Relaxed surfaces of TeTlScO6 (P321)

Miller indices refer to the conventional cell with roughly a = 8.9 Å, c = 4.9 Å. A slab's termination, or an adsorbate's site, needn't be the most stable one. Unless it was free, the lattice is the bulk crystal's, which may come from another functional.

A (10-11) slab (54 O, 9 Sc, 9 Te and 9 Tl atoms), relaxed in r2SCAN with the first 33 atoms held:
81
Lattice="8.9277 0 0 4.4639 9.1815 0 0 0 27.4177" pbc="T T F"
O 8.845 4.608 11.395
O 5.863 8.732 11.62
O 12 8.72 11.628
Sc 6.337 6.677 11.709
O 3.073 4.634 11.791
O 5.863 4.622 11.799
O 8.845 8.746 12.024
Tl 2.794 1.266 12.234
Sc 10.223 4.787 12.92
O 10.159 2.616 13.014
O 4.456 2.593 13.098
Te 4.464 4.521 13.122
O 4.741 6.427 13.166
O 7.42 2.212 13.273
O 7.608 6.699 13.335
O 10.331 6.82 13.257
Te 8.928 8.012 13.794
Tl 12.267 8.012 13.794
O 5.867 0.023 14.332
O 3.144 0.144 14.254
O 2.956 4.632 14.316
O 0.277 0.416 14.423
Te 8.928 2.322 14.466
O 8.919 4.251 14.49
O 5.695 4.228 14.575
Sc 5.759 2.056 14.669
Tl 7.258 5.577 15.354
O 8.845 7.279 15.565
O 1.4 2.221 15.79
O 7.536 2.209 15.798
Sc 1.873 0.166 15.879
O 5.863 7.293 15.969
O 12 7.305 15.961
O 5.943 6.152 7.364
O 5.759 2.284 7.496
O 2.962 2.011 7.636
Sc 6.2 4.31 7.753
O 8.822 6.138 7.886
Tl 7.179 7.672 8.146
O 1.237 0.013 8.835
Te 4.452 1.913 8.775
O 8.872 9.151 8.81
Sc 1.441 2.139 8.915
O 4.592 3.933 8.968
O 7.632 4.02 9.145
O 10.349 4.185 9.066
O 11.901 8.688 9.128
Te 8.945 5.383 9.593
Tl 3.286 5.439 9.703
O 3.022 2.017 10.178
O 10.371 6.548 10.204
O 7.652 6.662 10.199
O 4.794 6.926 10.23
O 5.685 1.627 10.268
Sc 10.25 8.647 10.348
Te 4.436 8.84 10.265
O 8.934 1.601 10.361
Tl 7.261 2.902 11.135
O 4.569 2.247 16.37
Tl 2.888 3.832 16.393
O 4.507 5.24 17.222
Sc 10.287 7.303 17.161
O 7.263 4.628 17.32
O 10.148 5.092 17.284
Te 4.435 7.154 17.302
O 3.032 0.425 17.499
O 4.813 9.076 17.47
O 5.776 0.135 17.577
Tl 7.826 1.402 17.845
Te 4.515 1.452 18.156
Te 8.708 4.748 18.523
O 11.929 7.222 18.478
O 9.23 2.976 18.718
O 3.775 3.134 18.662
Sc 5.65 4.421 18.721
O 8.907 6.661 18.698
O 6.145 2.371 18.798
O 5.728 6.792 18.802
Tl 7.262 8.142 19.219
O 4.102 0.486 19.823
O 7.389 4.739 19.861

A (10-12) slab (90 O, 15 Sc, 15 Te and 15 Tl atoms), relaxed in r2SCAN:
135
Lattice="8.9277 0 0 0 16.2369 0 0 0 26.3612" pbc="T T F"
O 4.299 0.049 6.247
Tl 7.108 4.681 7.1
O 7.817 0.535 7.327
O 4.567 0.387 7.398
O 1.443 1.542 7.365
O 1.556 10.522 7.476
Te 0.319 11.872 7.498
O 4.219 8.312 7.806
O 1.301 7.245 7.99
O 7.403 7.456 8.017
O 6.34 13.625 8.05
Sc 2.431 8.839 8.242
O 1.369 13.189 8.297
Te 8.889 1.463 8.548
Tl 3.08 2.081 8.655
O 5.419 5.491 8.66
Tl 6.818 15.44 8.771
O 2.78 4.519 8.882
O 8.708 5.18 8.937
O 8.067 11.391 8.925
Sc 5.581 7.563 8.957
O 7.521 2.592 9.075
Te 8.807 7.058 9.207
O 4.376 11.622 9.329
O 4.792 2.945 9.437
Sc 6.391 12.376 9.49
O 8.807 0.025 9.747
O 0.361 8.878 9.655
O 1.135 2.302 9.837
Te 4.306 4.797 10.003
O 5.86 9.443 10.013
Tl 2.747 13.047 9.954
O 3.008 0.277 10.21
O 5.808 0.411 10.241
Sc 1.153 4.418 10.223
O 3.02 9.285 10.176
O 4.198 6.645 10.535
O 7.353 7.129 10.567
O 1.086 6.46 10.696
Sc 6.349 2.435 10.808
Te 4.407 10.374 10.85
O 4.482 14.236 10.84
Tl 7.969 9.876 10.921
O 7.33 13.656 10.941
O 1.221 14.205 10.977
O 5.741 4.373 11.241
Sc 1.212 0.17 11.403
O 3.002 4.25 11.369
O 5.83 11.535 11.487
Te 4.398 16.113 11.476
O 8.552 4.016 11.576
O 3.102 11.552 11.654
Tl 2.613 7.591 11.78
O 0.211 11.685 11.757
O 4.656 1.686 12.034
Te 8.822 13.543 12.171
Tl 7.197 5.839 12.282
O 7.478 1.79 12.427
O 4.376 9.266 12.397
Sc 5.643 13.365 12.453
O 1.257 1.877 12.556
O 2.893 15.794 12.636
O 8.769 15.398 12.674
O 1.222 9.127 12.788
O 5.62 15.429 12.788
O 7.423 9.142 12.901
Tl 3.264 3.021 13.181
Te 8.779 3.021 13.181
Sc 1.758 11.139 13.181
O 7.423 13.136 13.461
O 5.62 6.849 13.573
O 1.222 13.151 13.573
O 2.893 6.484 13.725
O 8.769 6.88 13.687
O 1.257 4.164 13.805
O 7.478 4.251 13.934
Sc 5.643 8.913 13.908
O 4.376 13.012 13.964
Tl 7.197 0.202 14.079
Te 8.822 8.735 14.19
O 4.656 4.355 14.328
O 0.211 10.593 14.605
Tl 2.613 14.687 14.581
O 3.102 10.726 14.708
O 8.552 2.025 14.785
Te 4.398 6.165 14.885
O 5.83 10.743 14.874
O 3.002 1.791 14.992
Sc 1.212 5.871 14.959
O 5.741 1.668 15.12
O 1.221 8.073 15.384
O 7.33 8.622 15.42
Tl 7.969 12.402 15.44
O 4.482 8.042 15.521
Te 4.407 11.904 15.511
Sc 6.349 3.606 15.553
O 1.086 15.818 15.665
O 7.353 15.149 15.794
O 4.198 15.633 15.826
Sc 1.153 1.623 16.138
O 5.808 5.63 16.12
O 3.008 5.764 16.151
O 3.02 12.993 16.186
O 5.86 12.835 16.349
Te 4.306 1.244 16.358
Tl 2.747 9.231 16.408
O 1.135 3.739 16.524
O 8.807 6.016 16.614
O 0.361 13.4 16.707
O 4.792 3.096 16.924
Sc 6.391 9.902 16.872
O 4.376 10.656 17.032
Te 8.807 15.22 17.154
O 7.521 3.45 17.286
O 8.708 0.861 17.424
O 8.067 10.887 17.437
Sc 5.581 14.715 17.405
O 2.78 1.522 17.479
Tl 6.818 6.838 17.59
O 5.419 0.551 17.701
Tl 3.08 3.96 17.706
Te 8.889 4.578 17.813
O 1.369 9.089 18.064
Sc 2.431 13.439 18.12
O 6.34 8.653 18.311
O 7.403 14.822 18.344
O 1.301 15.033 18.371
O 4.219 13.966 18.555
Te 0.319 10.406 18.864
O 1.556 11.756 18.885
O 1.443 4.499 18.996
O 7.817 5.506 19.034
O 4.567 5.654 18.963
Tl 7.108 1.36 19.261
O 4.299 5.992 20.115

A (10-11) slab (54 O, 9 Sc, 9 Te and 9 Tl atoms), relaxed in r2SCAN with the first 32 atoms held:
81
Lattice="8.9277 0 0 4.4639 9.1815 0 0 0 27.3284" pbc="T T F"
O 3.073 6.049 11.538
O 5.863 6.061 11.531
Sc 6.337 4.006 11.62
O 3.073 1.963 11.702
O 5.863 1.951 11.709
O 8.845 6.075 11.934
Tl 7.258 7.777 12.145
Sc 1.296 2.117 12.83
O 5.695 9.126 12.925
Te 4.464 1.851 13.033
O 8.919 9.103 13.009
O 4.741 3.757 13.076
O 7.608 4.028 13.245
O 10.331 4.149 13.168
O 11.884 8.722 13.184
Tl 3.34 5.342 13.705
Te 8.928 5.342 13.705
O 2.956 1.961 14.226
O 10.331 6.534 14.242
O 7.608 6.655 14.165
O 4.741 6.927 14.334
O 8.919 1.58 14.401
Te 4.464 8.833 14.377
O 5.695 1.557 14.485
Sc 10.223 8.567 14.58
Tl 7.258 2.906 15.265
O 8.845 4.608 15.476
O 5.863 8.732 15.701
O 12 8.72 15.708
Sc 6.337 6.677 15.79
O 3.073 4.634 15.872
O 5.863 4.622 15.879
O 10.325 8.883 7.434
O 7.49 8.581 7.54
O 8.062 2.929 7.609
Sc 6.38 1.55 7.796
Tl 7.321 5.307 7.837
O 5.666 6.595 8.726
O 8.991 6.606 8.697
Te 8.951 8.529 8.718
O 4.621 1.41 8.787
O 1.346 1.57 8.766
Sc 5.917 8.683 8.846
O 2.974 6.094 9.04
O 7.616 1.123 9.231
Te 8.832 2.668 9.409
O 10.21 4.002 9.617
Tl 3.188 2.808 9.691
O 7.541 3.944 9.942
O 4.772 4.265 10.058
O 7.51 8.634 10.076
Te 4.438 6.195 10.186
O 10.153 8.22 10.189
Sc 10.256 6.05 10.29
O 4.522 8.131 10.31
Tl 7.299 0.217 11.203
O 8.999 2.02 11.188
O 9.017 8.751 16.209
Tl 2.824 1.196 16.463
O 10.093 2.475 17.078
O 4.536 2.592 17.111
Sc 10.279 4.624 17.099
Te 4.441 4.494 17.221
O 7.369 2.037 17.269
O 4.804 6.415 17.335
O 7.555 6.863 17.338
O 10.291 6.694 17.442
Tl 12.246 7.899 17.803
Te 8.965 7.973 18.016
O 2.998 4.578 18.38
O 0.248 0.229 18.481
O 3.64 0.417 18.475
Sc 5.756 1.828 18.619
Te 8.853 2.119 18.588
O 8.891 4.073 18.559
O 5.717 4.163 18.717
O 10.536 8.929 18.684
Tl 7.281 5.478 19.142
O 8.573 7.035 19.687
O 7.36 2.096 19.754
O 1.279 1.96 19.856

A (10-11) slab (54 O, 9 Sc, 9 Te and 9 Tl atoms), relaxed in r2SCAN with the first 32 atoms held:
81
Lattice="8.9277 0 0 4.4639 9.1815 0 0 0 27.3284" pbc="T T F"
O 3.073 6.049 11.538
O 5.863 6.061 11.531
Sc 6.337 4.006 11.62
O 3.073 1.963 11.702
O 5.863 1.951 11.709
O 8.845 6.075 11.934
Tl 7.258 7.777 12.145
Sc 1.296 2.117 12.83
O 5.695 9.126 12.925
Te 4.464 1.851 13.033
O 8.919 9.103 13.009
O 4.741 3.757 13.076
O 7.608 4.028 13.245
O 10.331 4.149 13.168
O 11.884 8.722 13.184
Tl 3.34 5.342 13.705
Te 8.928 5.342 13.705
O 2.956 1.961 14.226
O 10.331 6.534 14.242
O 7.608 6.655 14.165
O 4.741 6.927 14.334
O 8.919 1.58 14.401
Te 4.464 8.833 14.377
O 5.695 1.557 14.485
Sc 10.223 8.567 14.58
Tl 7.258 2.906 15.265
O 8.845 4.608 15.476
O 5.863 8.732 15.701
O 12 8.72 15.708
Sc 6.337 6.677 15.79
O 3.073 4.634 15.872
O 5.863 4.622 15.879
O 10.326 8.886 7.434
O 7.491 8.583 7.541
O 8.066 2.926 7.607
Sc 6.381 1.552 7.796
Tl 7.325 5.312 7.835
O 5.663 6.595 8.723
O 8.995 6.609 8.697
Te 8.952 8.532 8.719
O 4.621 1.412 8.788
O 1.345 1.57 8.77
Sc 5.918 8.681 8.847
O 2.974 6.096 9.041
O 7.612 1.126 9.234
Te 8.831 2.669 9.409
O 10.209 4.004 9.617
Tl 3.186 2.81 9.691
O 7.54 3.946 9.94
O 4.771 4.266 10.058
O 7.511 8.634 10.077
Te 4.438 6.197 10.186
O 10.154 8.222 10.191
Sc 10.256 6.051 10.291
O 4.525 8.132 10.314
Tl 7.3 0.218 11.204
O 8.999 2.022 11.189
O 9.026 8.755 16.211
Tl 2.83 1.196 16.451
O 10.108 2.48 17.089
O 4.537 2.596 17.12
Sc 10.277 4.642 17.102
Te 4.44 4.501 17.223
O 7.373 2.043 17.275
O 4.804 6.417 17.336
O 7.573 6.849 17.324
O 10.303 6.712 17.459
Tl 12.244 7.925 17.809
Te 8.958 7.983 18.019
O 2.994 4.585 18.38
O 0.242 0.236 18.48
O 3.583 0.404 18.458
O 8.865 4.083 18.521
Sc 5.767 1.85 18.626
Te 8.866 2.122 18.591
O 5.712 4.168 18.724
O 10.506 8.955 18.698
Tl 7.274 5.487 19.141
O 8.559 7.046 19.689
O 7.377 2.104 19.764
O 1.294 2.106 19.872

A (11-21) slab (72 O, 12 Sc, 12 Te and 12 Tl atoms), relaxed in r2SCAN with the first 42 atoms held:
108
Lattice="10.2091 0 0 -1.5016 10.0981 0 0 0 27.8743" pbc="T T F"
O 2.861 2.224 11.582
O -0.588 5.633 11.647
O 5.497 9.098 11.811
Tl 7.724 4.529 11.881
Tl 3.344 8.307 11.881
O 1.424 7.078 12.149
Tl 0.942 1.092 12.286
O 5.5 3.97 12.326
O 9.113 0.253 12.4
Sc 4.736 2.056 12.426
Sc 1.337 4.987 12.426
O 4.15 0.023 12.928
O 6.563 6.296 12.874
Sc 7.138 8.278 12.854
O 6.717 1.475 13.109
O 0.422 3.191 13.054
Te 4.804 5.571 13.121
O -1.016 7.937 13.195
O 3.118 4.71 13.43
O 4.181 7.256 13.793
O 8.191 4.073 14.081
O 1.755 0.51 14.254
O 4.097 2.049 14.437
O 0.471 5.336 14.39
O 6.602 8.97 14.723
Te 3.59 0.217 14.761
Te -0.287 3.613 14.797
O 5.263 5.009 14.897
O 1.814 8.419 14.962
O 9.4 1.786 15.127
Tl 7.247 0.994 15.197
Tl -0.083 7.315 15.197
O 3.826 9.863 15.465
Tl 3.344 3.878 15.602
O 7.902 6.756 15.642
O 1.306 3.039 15.716
Sc 7.138 4.842 15.741
Sc 3.739 7.772 15.741
Sc 0.832 0.965 16.17
O 6.552 2.808 16.244
O -1.245 9.082 16.19
O 2.824 5.977 16.37
O 1.834 8.674 7.487
O 5.706 4.935 7.611
O 4.316 9.906 7.638
O 8.101 6.396 7.79
O 1.7 3.596 8.147
O 7.247 2.744 8.151
Te 7.425 4.72 8.261
Te 3.479 8.348 8.312
O -1.353 9.817 8.332
O 3.079 6.468 8.435
O 9.205 4.108 8.649
Tl 5.332 1.681 8.663
Tl 0.891 5.482 8.776
O 5.237 7.639 8.809
Tl 7.382 8.38 8.849
O 3.022 1.234 8.877
Sc 0.527 9.46 8.933
Sc 9.161 1.978 9.108
Sc 4.691 5.531 9.416
O 4.197 3.492 9.477
O 0.22 7.332 9.547
O 8.101 0.363 9.723
Te 2.406 2.821 9.776
O 2.785 8.979 9.908
O 6.756 5.105 9.969
O 0.707 1.976 10.11
O 1.93 4.513 10.553
O 5.776 1.295 10.787
O 8.058 7.78 10.913
O 8.279 2.521 10.968
O 0.141 9.359 11.034
O 4.26 6.204 11.344
Te 7.51 0.816 11.501
Te -0.325 7.542 11.457
O 9.104 4.243 16.404
O 2.866 0.573 16.501
Te 7.221 8.352 16.453
O 5.526 7.495 16.66
O 6.613 10.047 17.114
O 0.393 6.853 17.323
O 4.106 3.127 17.494
O 2.943 8.08 17.724
O 6.394 4.851 17.761
O 0.354 1.662 18.007
Te 5.972 2.971 18.144
Te 2.085 6.327 18.141
O 7.705 7.781 18.192
O 1.557 4.485 18.327
O 5.762 1.041 18.392
Tl 2.367 9.951 18.46
Tl 9.535 3.888 18.659
O 7.717 2.532 18.814
Tl 5.618 6.728 18.852
O 3.662 5.652 19.038
Sc 7.646 0.26 19.091
Sc -0.662 7.32 19.091
Sc 3.133 3.519 19.322
O 2.834 1.397 19.45
O -0.103 9.376 19.477
O 8.903 5.599 19.626
O 5.39 8.651 19.619
Te 0.853 1.047 19.696
O 1.316 7.01 19.677
O 5.113 3.373 19.771
O 9.35 0.587 20.245
O 1.008 2.759 20.415

A (11-20) slab (54 O, 9 Sc, 9 Te and 9 Tl atoms), relaxed in r2SCAN with the first 27 atoms held:
81
Lattice="4.952 0 0 0 15.4633 0 0 0 27.3702" pbc="T T F"
Tl 0 2.892 11.914
Tl 0 12.571 11.914
O 1.384 4.604 12.076
O 3.568 10.86 12.076
O 3.509 5.967 12.192
O 1.443 9.496 12.192
O 3.856 0.858 12.264
O 1.096 14.605 12.264
Tl 0 7.732 12.459
O 1.096 1.572 13.501
O 3.856 13.891 13.501
Te 0 0 13.584
O 3.509 3.543 13.575
Te 2.449 5.154 13.584
Te 2.503 10.309 13.584
O 1.443 11.92 13.575
O 1.384 6.736 13.861
O 3.568 8.727 13.861
O 1.384 4.124 14.815
O 3.568 11.339 14.815
Sc 2.476 2.244 14.879
Sc 2.476 13.219 14.879
O 3.856 0.714 14.987
O 3.509 5.953 14.983
O 1.443 9.51 14.983
O 1.096 14.749 14.987
Sc 2.476 7.732 15.456
O 3.434 3.124 7.529
O 1.518 12.34 7.529
O 0.77 6.549 7.701
O 4.182 8.914 7.701
O 1.273 1.659 7.759
O 3.679 13.804 7.759
Tl 4.602 4.778 7.892
Tl 0.35 10.685 7.892
Tl 0 0 8.159
Te 0 7.732 9.033
Te 2.401 2.518 9.063
O 1.385 4.132 9.141
O 3.524 6.432 9.061
O 1.428 9.032 9.061
O 3.567 11.331 9.141
Te 2.551 12.945 9.063
O 3.499 1.007 9.422
O 1.453 14.457 9.422
O 3.563 3.609 10.245
O 1.388 11.854 10.245
Sc 2.402 5.462 10.434
Sc 2.55 10.001 10.434
O 0.909 6.829 10.484
O 4.043 8.634 10.484
O 1.408 1.765 10.554
O 3.544 13.699 10.554
Sc 2.476 0 11.034
Tl 4.861 4.81 16.288
Tl 0.091 10.653 16.288
O 3.449 3.142 16.574
O 1.502 12.321 16.574
O 1.437 1.697 16.651
O 3.515 13.766 16.651
O 1.15 6.839 16.82
O 3.802 8.625 16.82
Tl 0 0 16.929
O 1.179 4.123 17.894
O 3.852 6.182 17.897
O 1.1 9.282 17.897
O 3.773 11.34 17.894
Te 2.381 2.595 18.106
Te 0 7.732 18.148
Te 2.571 12.869 18.106
O 3.602 1.062 18.352
O 1.35 14.401 18.352
Sc 2.267 5.53 18.851
Sc 2.685 9.933 18.851
O 3.185 3.763 19.334
O 1.767 11.7 19.334
O 1.385 1.655 19.417
O 3.567 13.808 19.417
O 1.079 6.968 19.489
O 3.873 8.496 19.489
Sc 2.476 0 19.619

A (01-11) slab (54 O, 9 Sc, 9 Te and 9 Tl atoms), relaxed in r2SCAN with the first 30 atoms held:
81
Lattice="8.9277 0 0 -4.4639 9.1815 0 0 0 27.2672" pbc="T T F"
O 1.32 2.539 11.303
Tl 1.67 0.235 11.477
O 4.187 2.579 11.62
Sc 2.591 4.006 12.002
O 4.187 5.434 12.385
Tl 1.67 7.777 12.527
O 1.32 5.473 12.702
O 5.972 0.783 12.77
O -1.403 5.352 12.78
O 3.233 0.379 13.029
O 0.008 0.465 13.043
Sc 7.632 2.117 13.213
Te 4.464 1.821 13.369
O 3.064 3.066 13.832
O 5.855 3.078 13.824
O 0.083 3.427 14.013
Te 0 5.342 14.087
Tl 5.588 5.342 14.087
O 0.083 7.257 14.162
O 3.064 7.618 14.343
O -3.073 7.606 14.351
Te 4.464 8.862 14.805
Sc -1.296 8.567 14.962
O 4.472 1.036 15.131
O 7.697 1.122 15.146
O 1.508 0.718 15.405
O -1.403 5.331 15.395
O 1.32 5.21 15.473
Tl 1.67 2.906 15.647
O 4.187 5.25 15.79
O 4.028 0.015 7.504
Sc 2.907 1.586 8.201
O 4.166 2.907 8.372
O 1.611 7.288 8.378
O 1.333 3.071 8.456
O 7.536 2.663 8.606
Tl 1.554 5.225 8.639
O -1.072 6.808 8.85
O 4.401 6.972 8.917
Te -0.011 8.314 9.102
Sc 3.241 8.582 9.2
O 5.918 0.31 9.541
O 0.299 0.777 9.592
O 3.156 0.392 9.848
Tl 5.65 2.688 9.809
Te -0.032 2.67 9.874
O 0.052 4.558 10.159
O 5.884 4.949 10.242
O 3.047 4.992 10.246
Te 4.507 6.197 10.625
Sc -1.292 5.984 10.74
O 0.169 7.512 10.909
O 3.292 7.695 11.052
O 7.549 2.467 11.226
O -2.941 7.258 11.272
Sc 2.536 6.686 16.148
O 4.181 8.12 16.602
Tl 6.117 1.198 16.736
O -1.285 8.227 16.942
O 5.914 3.396 17.019
O 0.046 3.17 17.148
O 1.387 8.168 17.115
O 3.183 3.007 17.21
Sc -1.408 4.766 17.354
Te 4.417 4.504 17.566
O 2.995 5.743 17.975
O 5.803 5.761 17.98
O -0.06 6.113 17.994
Tl -3.231 8.06 18.069
Te -0.06 7.999 18.412
O 7.577 1.097 18.586
O 4.582 0.71 18.66
O 1.344 1.13 18.798
Te -0.081 2.4 18.845
Sc 3.217 2.139 19.057
O 4.312 3.77 19.311
O -1.093 3.845 19.391
O -1.644 7.952 19.506
Tl 1.389 5.428 19.564
O 1.497 3.349 19.763
O 1.096 7.475 19.892

A (0001) slab (108 O, 18 Sc, 18 Te and 18 Tl atoms), relaxed in r2SCAN with the first 72 atoms held:
162
Lattice="8.9277 0 0 0 15.4633 0 0 0 29.756" pbc="T T F"
O 1.403 0.714 12.402
O 7.608 0.858 12.402
O 4.381 6.159 12.402
O 5.867 8.446 12.402
O 3.144 8.59 12.402
O 8.845 13.891 12.402
O 4.741 0.996 12.691
O 2.956 3.128 12.691
O 8.919 3.543 12.749
O 5.695 3.608 12.691
O 1.4 5.953 12.749
O 7.536 5.967 12.749
O 0.277 8.727 12.691
O 7.42 10.86 12.691
O 1.231 11.339 12.691
O 4.456 11.275 12.749
O 3.073 13.699 12.749
O 5.863 13.685 12.749
Sc 6.337 0 13.782
Sc 1.296 2.244 13.782
Te 4.464 2.577 13.755
Te 0 5.154 13.81
Sc 5.759 5.488 13.782
Sc 1.873 7.732 13.782
Sc 5.759 9.976 13.782
Te 0 10.309 13.755
Te 4.464 12.886 13.81
Sc 1.296 13.219 13.782
O 3.073 1.764 14.816
O 5.863 1.779 14.816
O 4.456 4.189 14.816
O 1.4 9.51 14.816
O 7.536 9.496 14.816
O 8.919 11.92 14.816
O 1.231 4.124 14.874
O 7.42 4.604 14.874
O 0.277 6.736 14.874
O 5.695 11.856 14.874
O 2.956 12.335 14.874
O 4.741 14.467 14.874
O 8.845 1.572 15.163
O 3.144 6.873 15.163
O 5.867 7.017 15.163
O 4.381 9.304 15.163
O 7.608 14.605 15.163
O 1.403 14.749 15.163
Te 0 0 16.258
Tl 3.34 0 16.258
Tl 7.258 2.892 16.258
Tl 2.794 4.839 16.258
Te 4.464 7.732 16.258
Tl 7.803 7.732 16.258
Tl 2.794 10.624 16.258
Tl 7.258 12.571 16.258
O 1.403 0.714 17.354
O 7.608 0.858 17.354
O 4.381 6.159 17.354
O 5.867 8.446 17.354
O 3.144 8.59 17.354
O 8.845 13.891 17.354
O 4.741 0.996 17.643
O 2.956 3.128 17.643
O 5.695 3.608 17.643
O 0.277 8.727 17.643
O 7.42 10.86 17.643
O 1.231 11.339 17.643
O 8.919 3.543 17.701
O 1.4 5.953 17.701
O 7.536 5.967 17.701
O 4.456 11.275 17.701
O 3.073 13.699 17.701
O 5.863 13.685 17.701
O 2.015 4.987 6.635
O 3.119 4.446 6.927
O 0.951 11.198 7.05
O 0.955 12.48 7.023
O 2.919 3.1 7.66
O 0.519 8.691 7.71
O 7.338 10.541 7.689
O 4.912 1.068 7.751
O 5.63 3.749 7.76
O 1.507 5.885 7.841
O 0.034 3.486 7.891
O 7.534 5.944 7.879
O 4.408 11.218 7.896
O 2.983 13.684 7.886
O 5.839 13.696 7.863
Te 8.835 10.14 8.719
Te 4.605 2.584 8.784
Te 8.864 5.085 8.848
Te 4.435 12.87 8.775
Sc 5.895 5.375 8.914
Sc 5.766 10.163 8.898
Sc 6.118 15.378 8.879
Sc 1.301 2.402 8.99
Sc 1.764 7.755 8.975
Sc 1.409 13.205 9.031
O 0.003 11.843 9.627
O 3.112 1.776 9.746
O 4.416 4.181 9.903
O 0.327 6.684 9.898
O 7.557 9.398 9.938
O 1.422 9.562 9.866
O 5.911 1.793 9.966
O 1.233 4.155 10
O 7.436 4.597 10.047
O 5.699 11.889 9.981
O 2.952 12.291 9.978
O 4.676 14.436 9.985
O 4.357 9.254 10.139
O 7.678 14.585 10.131
O 8.832 1.561 10.184
O 3.198 6.862 10.152
O 5.87 7.023 10.182
O 1.418 14.852 10.168
Tl 3.347 0.035 11.323
Te 8.918 0.008 11.301
Tl 2.835 4.846 11.34
Te 4.479 7.731 11.294
Tl 7.803 7.701 11.341
Tl 2.804 10.604 11.34
Tl 7.264 12.572 11.306
Tl 7.246 2.869 11.368
Sc 1.274 2.247 18.717
Te 4.477 2.565 18.702
Sc 1.835 7.741 18.723
Te 8.905 10.313 18.731
Te 4.48 12.862 18.744
Sc 1.265 13.15 18.714
Sc 6.398 0.017 18.809
Te 8.901 5.175 18.768
Sc 5.803 5.479 18.79
Sc 5.758 9.973 18.824
O 5.798 1.736 19.797
O 3.044 1.808 19.763
O 1.235 4.091 19.841
O 4.481 4.168 19.768
O 7.443 4.613 19.813
O 1.364 9.475 19.783
O 7.528 9.517 19.781
O 0.045 11.891 19.794
O 5.636 11.858 19.84
O 0.359 6.672 19.857
O 2.968 12.455 19.857
O 4.795 14.468 19.888
O 1.277 14.607 20.126
O 3.051 7.086 20.239
O 0.066 1.72 20.316
O 4.566 9.268 20.34
O 7.623 14.777 20.25
O 5.819 6.83 20.372
Tl 3.279 15.348 20.943
Tl 2.697 4.894 20.993
Tl 2.837 10.63 21.191
Te 0.104 0.132 21.257
Te 4.455 7.559 21.411
Tl 8.047 7.849 21.517
Tl 7.244 12.503 21.539
Tl 6.926 3.06 21.642
O 1.816 0.442 22.257
O 3.905 5.78 22.329
O 8.119 0.167 22.804
